Relaxed structures from a DFT study of gaseous NI2; name: nitrogen diiodide

They can include metastable forms and fragments. An ion may have rearranged or come apart. Learned potentials proposed many of the starting structures.

The neutral form of NI2 (2 I and 1 N atoms, doublet), relaxed in ωB97X-D3(BJ):
3
pbc="F F F"
N -0.307 0.412 -0.531
I -1.072 0.235 1.317
I 1.38 -0.647 -0.785

The cation of NI2 (2 I and 1 N atoms, charge +1, triplet), relaxed in ωB97X-D3(BJ):
3
pbc="F F F"
N 0.241 -0.267 0.114
I -0.953 -1.075 -1.129
I 0.712 1.343 1.015

The anion of NI2 (2 I and 1 N atoms, charge -1, triplet), relaxed in ωB97X-D3(BJ):
3
pbc="F F F"
N 0.594 0.485 -2.287
I -0.703 -0.571 2.697
I 0.109 0.086 -0.41
